Relaxed structures from a DFT study of MgCp2 adsorbed on Ir(111), with a quarter layer of O in fcc hollows (2×2)

They can include metastable forms and reference structures, such as a clean host or a free molecule. Learned potentials proposed many of the starting structures, and made any amorphous part.

A slab (C10H10Ir64MgO4), relaxed in r2SCAN+rVV10 with the first 32 atoms held:
89
Lattice="10.8437 0 0 -5.4218 9.3909 0 0 0 29" pbc="T T F"
Ir 0 1.565 5
Ir 2.711 1.565 5
Ir 5.422 1.565 5
Ir 8.133 1.565 5
Ir -1.355 3.913 5
Ir 1.355 3.913 5
Ir 4.066 3.913 5
Ir 6.777 3.913 5
Ir -2.711 6.261 5
Ir 0 6.261 5
Ir 2.711 6.261 5
Ir 5.422 6.261 5
Ir -4.066 8.608 5
Ir -1.355 8.608 5
Ir 1.355 8.608 5
Ir 4.066 8.608 5
Ir 1.355 0.783 7.213
Ir 4.066 0.783 7.213
Ir 6.777 0.783 7.213
Ir 9.488 0.783 7.213
Ir 0 3.13 7.213
Ir 2.711 3.13 7.213
Ir 5.422 3.13 7.213
Ir 8.133 3.13 7.213
Ir -1.355 5.478 7.213
Ir 1.355 5.478 7.213
Ir 4.066 5.478 7.213
Ir 6.777 5.478 7.213
Ir -2.711 7.826 7.213
Ir 0 7.826 7.213
Ir 2.711 7.826 7.213
Ir 5.422 7.826 7.213
Ir 0.006 0.002 9.38
Ir 2.711 0.001 9.38
Ir 5.428 -0.001 9.376
Ir 6.782 2.349 9.402
Ir -1.354 2.358 9.409
Ir 1.357 2.355 9.414
Ir 4.069 2.358 9.402
Ir -2.7 4.688 9.393
Ir -0.01 4.685 9.406
Ir 2.726 4.687 9.391
Ir 5.414 4.684 9.397
Ir -4.063 7.046 9.376
Ir -1.346 7.033 9.406
Ir 1.36 7.043 9.382
Ir 4.065 7.03 9.405
Ir 2.711 9.387 9.377
Ir 0.048 1.566 11.637
Ir 2.675 1.565 11.616
Ir 5.469 1.578 11.62
Ir 8.081 1.582 11.62
Ir 1.365 3.845 11.576
Ir 6.771 3.85 11.597
Ir -2.671 6.303 11.612
Ir -0.049 6.302 11.6
Ir 2.764 6.304 11.608
Ir 5.388 6.294 11.598
Ir 4.071 8.547 11.622
Ir -4.064 8.604 11.558
Ir -1.353 8.553 11.631
Ir 1.359 8.605 11.556
Ir -1.343 3.92 11.732
Ir 4.057 3.921 11.707
O 9.473 0.743 12.857
O 4.079 0.763 12.87
O 1.357 5.518 12.917
O 6.778 5.487 12.851
H 8.151 3.933 13.715
H 5.168 3.474 13.915
C 4.171 3.936 13.889
C -1.639 3.997 14.011
Mg 0.859 4.054 14.161
H 4.758 6.089 14.266
H -1.479 6.217 14.383
H 3.097 2.052 14.542
H 9.486 1.853 14.649
C 4.137 5.253 14.55
C 3.217 3.119 14.665
C -1.26 5.215 14.726
C -1.187 2.896 14.863
C 3.249 5.233 15.579
C 2.696 3.896 15.677
C -0.594 4.87 15.882
C -0.564 3.421 15.973
H 3.007 6.057 16.237
H 2.083 3.534 16.492
H -0.188 5.555 16.614
H -0.147 2.853 16.793

A slab (C10H10Ir64MgO4), relaxed in r2SCAN+rVV10 with the first 32 atoms held:
89
Lattice="10.8437 0 0 -5.4218 9.3909 0 0 0 29" pbc="T T F"
Ir 0 1.565 5
Ir 2.711 1.565 5
Ir 5.422 1.565 5
Ir 8.133 1.565 5
Ir -1.355 3.913 5
Ir 1.355 3.913 5
Ir 4.066 3.913 5
Ir 6.777 3.913 5
Ir -2.711 6.261 5
Ir 0 6.261 5
Ir 2.711 6.261 5
Ir 5.422 6.261 5
Ir -4.066 8.608 5
Ir -1.355 8.608 5
Ir 1.355 8.608 5
Ir 4.066 8.608 5
Ir 1.355 0.783 7.213
Ir 4.066 0.783 7.213
Ir 6.777 0.783 7.213
Ir 9.488 0.783 7.213
Ir 0 3.13 7.213
Ir 2.711 3.13 7.213
Ir 5.422 3.13 7.213
Ir 8.133 3.13 7.213
Ir -1.355 5.478 7.213
Ir 1.355 5.478 7.213
Ir 4.066 5.478 7.213
Ir 6.777 5.478 7.213
Ir -2.711 7.826 7.213
Ir 0 7.826 7.213
Ir 2.711 7.826 7.213
Ir 5.422 7.826 7.213
Ir -1.352 2.349 9.377
Ir 6.778 2.344 9.402
Ir 1.366 2.356 9.405
Ir 4.072 2.361 9.397
Ir -2.707 4.69 9.376
Ir 0.002 4.692 9.382
Ir 2.725 4.687 9.391
Ir 5.414 4.688 9.401
Ir -4.067 7.043 9.38
Ir -1.342 7.04 9.406
Ir 4.061 7.039 9.413
Ir 1.359 7.058 9.407
Ir -2.712 9.387 9.376
Ir 0.012 9.386 9.393
Ir 2.703 9.385 9.409
Ir 5.423 9.385 9.38
Ir 0.055 1.592 11.622
Ir 2.665 1.578 11.598
Ir 5.473 1.603 11.598
Ir 8.092 1.602 11.62
Ir 1.344 3.844 11.608
Ir -1.351 3.912 11.556
Ir 6.789 3.867 11.62
Ir -2.663 6.286 11.631
Ir -0.062 6.282 11.6
Ir 2.775 6.287 11.576
Ir 5.404 6.292 11.616
Ir -4.062 8.608 11.558
Ir -1.371 8.553 11.612
Ir 4.09 8.567 11.636
Ir 4.054 3.919 11.707
Ir 1.356 8.595 11.733
O 4.059 0.777 12.85
O 9.514 0.815 12.858
O 1.319 5.456 12.916
O 6.798 5.477 12.872
H 6.112 0.387 13.711
H 5.011 3.211 13.921
C 4.097 3.822 13.889
C 1.143 8.827 14.012
Mg 2.319 6.635 14.156
H 2.561 2.202 14.263
H -0.719 7.607 14.376
C 2.951 3.168 14.547
H 5.148 5.717 14.547
H 8.573 0.233 14.66
C 4.296 5.062 14.666
C 0.261 7.903 14.723
C 2.321 8.968 14.87
C 2.502 3.938 15.573
C 3.357 5.104 15.673
C 0.881 7.488 15.881
C 2.161 8.168 15.979
H 1.669 3.718 16.227
H 3.346 5.814 16.491
H 0.478 6.798 16.61
H 2.856 8.081 16.803

A slab (C10H10Ir64MgO4), relaxed in r2SCAN+rVV10 with the first 32 atoms held:
89
Lattice="10.8437 0 0 -5.4218 9.3909 0 0 0 29" pbc="T T F"
Ir 0 1.565 5
Ir 2.711 1.565 5
Ir 5.422 1.565 5
Ir 8.133 1.565 5
Ir -1.355 3.913 5
Ir 1.355 3.913 5
Ir 4.066 3.913 5
Ir 6.777 3.913 5
Ir -2.711 6.261 5
Ir 0 6.261 5
Ir 2.711 6.261 5
Ir 5.422 6.261 5
Ir -4.066 8.608 5
Ir -1.355 8.608 5
Ir 1.355 8.608 5
Ir 4.066 8.608 5
Ir 1.355 0.783 7.213
Ir 4.066 0.783 7.213
Ir 6.777 0.783 7.213
Ir 9.488 0.783 7.213
Ir 0 3.13 7.213
Ir 2.711 3.13 7.213
Ir 5.422 3.13 7.213
Ir 8.133 3.13 7.213
Ir -1.355 5.478 7.213
Ir 1.355 5.478 7.213
Ir 4.066 5.478 7.213
Ir 6.777 5.478 7.213
Ir -2.711 7.826 7.213
Ir 0 7.826 7.213
Ir 2.711 7.826 7.213
Ir 5.422 7.826 7.213
Ir 0.006 0.002 9.378
Ir 2.712 0.001 9.382
Ir 6.78 2.349 9.402
Ir -1.353 2.358 9.401
Ir 1.36 2.356 9.413
Ir 4.07 2.357 9.409
Ir -2.698 4.686 9.39
Ir -0.012 4.688 9.397
Ir 2.725 4.685 9.399
Ir 5.416 4.687 9.401
Ir -4.059 7.046 9.376
Ir -1.343 7.031 9.405
Ir 1.36 7.043 9.381
Ir 4.067 7.033 9.406
Ir 0.006 9.389 9.375
Ir 2.712 9.389 9.378
Ir 0.038 1.563 11.616
Ir 2.664 1.569 11.636
Ir 5.473 1.58 11.621
Ir 8.085 1.581 11.619
Ir 1.347 3.846 11.576
Ir 6.786 3.849 11.598
Ir -2.673 6.298 11.603
Ir -0.049 6.299 11.601
Ir 2.763 6.308 11.604
Ir 5.384 6.299 11.608
Ir -1.352 8.545 11.624
Ir -4.065 8.604 11.558
Ir 1.358 8.606 11.556
Ir 4.071 8.556 11.63
Ir -1.339 3.919 11.708
Ir 4.059 3.921 11.726
O 6.778 5.487 12.848
O 4.079 0.745 12.857
O 9.475 0.765 12.871
O 1.357 5.52 12.918
H 5.396 3.918 13.704
H 8.397 3.45 13.916
C -1.456 3.929 13.888
C 4.349 3.996 14.017
Mg 1.864 4.062 14.16
H -2.08 6.072 14.264
H 4.211 6.217 14.38
H -0.354 2.062 14.547
C -1.444 5.247 14.548
H 4.047 1.856 14.66
C -0.49 3.128 14.667
C 3.983 5.219 14.727
C 3.887 2.902 14.872
C -0.556 5.243 15.577
C 0.018 3.916 15.677
C 3.315 4.885 15.885
C 3.271 3.437 15.982
H -0.326 6.073 16.232
H 0.633 3.564 16.496
H 2.914 5.576 16.614
H 2.849 2.876 16.804

A slab (C10H10Ir64MgO4), relaxed in r2SCAN+rVV10 with the first 32 atoms held:
89
Lattice="10.8437 0 0 -5.4218 9.3909 0 0 0 29" pbc="T T F"
Ir 0 1.565 5
Ir 2.711 1.565 5
Ir 5.422 1.565 5
Ir 8.133 1.565 5
Ir -1.355 3.913 5
Ir 1.355 3.913 5
Ir 4.066 3.913 5
Ir 6.777 3.913 5
Ir -2.711 6.261 5
Ir 0 6.261 5
Ir 2.711 6.261 5
Ir 5.422 6.261 5
Ir -4.066 8.608 5
Ir -1.355 8.608 5
Ir 1.355 8.608 5
Ir 4.066 8.608 5
Ir 1.355 0.783 7.213
Ir 4.066 0.783 7.213
Ir 6.777 0.783 7.213
Ir 9.488 0.783 7.213
Ir 0 3.13 7.213
Ir 2.711 3.13 7.213
Ir 5.422 3.13 7.213
Ir 8.133 3.13 7.213
Ir -1.355 5.478 7.213
Ir 1.355 5.478 7.213
Ir 4.066 5.478 7.213
Ir 6.777 5.478 7.213
Ir -2.711 7.826 7.213
Ir 0 7.826 7.213
Ir 2.711 7.826 7.213
Ir 5.422 7.826 7.213
Ir -1.356 2.347 9.382
Ir 1.372 2.343 9.405
Ir 6.773 2.34 9.414
Ir 4.067 2.362 9.398
Ir 0.001 4.688 9.376
Ir 2.725 4.69 9.39
Ir 5.414 4.688 9.401
Ir 8.134 4.689 9.378
Ir -4.064 7.044 9.378
Ir -1.346 7.048 9.406
Ir 4.067 7.04 9.401
Ir 1.36 7.053 9.401
Ir -5.418 9.386 9.375
Ir -2.708 9.387 9.381
Ir 0.016 9.383 9.399
Ir 2.704 9.383 9.409
Ir 0.057 1.594 11.623
Ir 2.653 1.588 11.601
Ir 5.476 1.606 11.576
Ir 8.106 1.603 11.636
Ir -1.351 3.914 11.558
Ir 1.342 3.861 11.603
Ir 6.798 3.881 11.617
Ir -2.663 6.284 11.63
Ir -0.052 6.274 11.608
Ir 2.77 6.285 11.597
Ir 5.384 6.294 11.619
Ir -1.371 8.539 11.604
Ir -4.063 8.607 11.556
Ir 4.079 8.557 11.621
Ir 4.069 3.896 11.708
Ir 1.344 8.61 11.728
O 1.349 5.471 12.85
O 4.032 0.76 12.917
O 9.529 0.791 12.856
O 6.786 5.499 12.87
H 2.003 7.443 13.712
C 3.993 3.991 13.889
H 3.892 5.086 13.914
C 1.42 8.32 14.012
Mg 5.547 1.062 14.161
H 1.835 3.419 14.265
H -0.58 7.346 14.381
C 2.87 3.301 14.549
H 6.161 4.006 14.542
H 8.556 0.249 14.651
C 5.177 3.575 14.665
C 0.176 8.037 14.726
C 2.146 9.263 14.865
C 3.332 2.54 15.577
C 4.766 2.732 15.674
C 0.141 8.784 15.883
C 6.801 0.146 15.975
H 2.74 1.917 16.233
H 5.387 2.383 16.49
H -0.655 8.791 16.615
H 7.084 0.79 16.797

A slab (C10H10Ir64MgO4), relaxed in rev-vdW-DF2 with the first 32 atoms held:
89
Lattice="10.9141 0 0 -5.4571 9.4519 0 0 0 29.1885" pbc="T T F"
Ir 0 1.575 5.033
Ir 2.729 1.575 5.033
Ir 5.457 1.575 5.033
Ir 8.186 1.575 5.033
Ir -1.364 3.938 5.033
Ir 1.364 3.938 5.033
Ir 4.092 3.938 5.033
Ir 6.821 3.938 5.033
Ir -2.729 6.302 5.033
Ir 0 6.302 5.033
Ir 2.729 6.302 5.033
Ir 5.457 6.302 5.033
Ir -4.092 8.664 5.033
Ir -1.364 8.664 5.033
Ir 1.364 8.664 5.033
Ir 4.092 8.664 5.033
Ir 1.364 0.788 7.26
Ir 4.092 0.788 7.26
Ir 6.821 0.788 7.26
Ir 9.55 0.788 7.26
Ir 0 3.15 7.26
Ir 2.729 3.15 7.26
Ir 5.457 3.15 7.26
Ir 8.186 3.15 7.26
Ir -1.364 5.514 7.26
Ir 1.364 5.514 7.26
Ir 4.092 5.514 7.26
Ir 6.821 5.514 7.26
Ir -2.729 7.877 7.26
Ir 0 7.877 7.26
Ir 2.729 7.877 7.26
Ir 5.457 7.877 7.26
Ir 0.003 0.003 9.441
Ir 2.729 0.001 9.441
Ir 5.461 0 9.437
Ir -4.09 7.091 9.437
Ir 1.367 7.088 9.443
Ir 2.729 9.45 9.438
Ir -1.364 2.374 9.47
Ir 1.365 2.37 9.48
Ir 4.094 2.374 9.464
Ir 6.825 2.364 9.469
Ir -2.719 4.719 9.455
Ir -0.012 4.716 9.467
Ir 2.743 4.718 9.454
Ir 5.447 4.715 9.459
Ir -1.355 7.08 9.473
Ir 4.09 7.076 9.472
Ir 1.372 3.874 11.648
Ir -4.091 8.661 11.632
Ir 1.367 8.661 11.629
Ir 0.042 1.574 11.708
Ir 2.696 1.572 11.688
Ir 5.5 1.587 11.693
Ir 8.138 1.589 11.692
Ir 6.815 3.88 11.671
Ir -2.695 6.342 11.683
Ir -0.045 6.341 11.671
Ir 2.777 6.344 11.68
Ir 5.428 6.334 11.67
Ir -1.363 8.613 11.702
Ir 4.097 8.607 11.695
Ir -1.351 3.945 11.811
Ir 4.081 3.948 11.782
O 6.821 5.525 12.944
O 9.534 0.746 12.95
O 4.106 0.765 12.961
O 1.365 5.563 13.011
H 8.184 3.944 13.829
H 5.215 3.518 13.991
C 4.202 3.963 13.981
C -1.658 4.019 14.083
Mg 0.903 4.065 14.253
H 4.755 6.137 14.363
H -1.509 6.253 14.446
H 3.163 2.047 14.631
C 4.146 5.282 14.648
H 9.567 1.868 14.733
C 3.263 3.123 14.758
C -1.275 5.248 14.791
C -1.181 2.922 14.94
C 3.259 5.241 15.686
C 2.728 3.89 15.779
C -0.594 4.914 15.946
C -0.552 3.46 16.047
H 3.004 6.062 16.355
H 2.127 3.507 16.604
H -0.187 5.611 16.678
H -0.127 2.895 16.875

A slab (C10H10Ir64MgO4), relaxed in vdW-DF2 with the first 32 atoms held:
89
Lattice="11.2731 0 0 -5.6365 9.7628 0 0 0 30.1484" pbc="T T F"
Ir 0 1.627 5.198
Ir 2.818 1.627 5.198
Ir 5.637 1.627 5.198
Ir 8.455 1.627 5.198
Ir -1.409 4.068 5.198
Ir 1.409 4.068 5.198
Ir 4.227 4.068 5.198
Ir 7.045 4.068 5.198
Ir -2.818 6.509 5.198
Ir 0 6.509 5.198
Ir 2.818 6.509 5.198
Ir 5.637 6.509 5.198
Ir -4.227 8.949 5.198
Ir -1.409 8.949 5.198
Ir 1.409 8.949 5.198
Ir 4.227 8.949 5.198
Ir 1.409 0.814 7.499
Ir 4.227 0.814 7.499
Ir 7.045 0.814 7.499
Ir 9.864 0.814 7.499
Ir 0 3.254 7.499
Ir 2.818 3.254 7.499
Ir 5.637 3.254 7.499
Ir 8.455 3.254 7.499
Ir -1.409 5.695 7.499
Ir 1.409 5.695 7.499
Ir 4.227 5.695 7.499
Ir 7.045 5.695 7.499
Ir -2.818 8.136 7.499
Ir 0 8.136 7.499
Ir 2.818 8.136 7.499
Ir 5.637 8.136 7.499
Ir 2.817 0.003 9.744
Ir 5.642 0.001 9.738
Ir -2.813 4.877 9.742
Ir 1.415 7.32 9.744
Ir 7.042 7.322 9.744
Ir -5.63 9.76 9.739
Ir 2.818 9.759 9.74
Ir -1.407 2.443 9.75
Ir 7.041 2.443 9.763
Ir 1.415 2.451 9.775
Ir 4.229 2.455 9.771
Ir 0.006 4.878 9.751
Ir 2.838 4.871 9.763
Ir 5.625 4.872 9.767
Ir -1.4 7.318 9.77
Ir 4.216 7.309 9.778
Ir -1.392 4.073 12.021
Ir -4.224 8.941 12.005
Ir 1.416 8.942 12.004
Ir 0.08 1.648 12.108
Ir 2.731 1.658 12.092
Ir 5.727 1.66 12.095
Ir 8.368 1.668 12.107
Ir 7.052 3.948 12.077
Ir 1.407 3.954 12.084
Ir -2.713 6.577 12.095
Ir -0.084 6.577 12.083
Ir 2.889 6.56 12.099
Ir 5.544 6.574 12.076
Ir -1.401 8.855 12.117
Ir 4.223 8.857 12.118
Ir 4.216 4.075 12.216
O 7.075 5.697 13.212
O 4.226 0.806 13.276
O 9.857 0.81 13.286
O 1.367 5.704 13.393
H 8.869 4.154 14.425
H 5.218 3.353 14.495
C 4.36 4.032 14.474
Mg 0.79 4.558 14.925
H 5.443 5.998 14.858
C 4.635 5.342 15.131
H 2.888 2.444 15.184
C -1.632 4.241 15.172
C 3.231 3.466 15.27
H -1.123 2.101 15.595
H -1.583 6.445 15.569
C -1.25 5.452 15.832
C -1.009 3.144 15.852
C 3.763 5.539 16.161
C 2.913 4.359 16.277
H 3.723 6.396 16.817
C -0.274 3.674 16.938
C -0.412 5.103 16.924
H 2.27 4.156 17.118
H 0.013 5.79 17.641
H 0.284 3.098 17.662
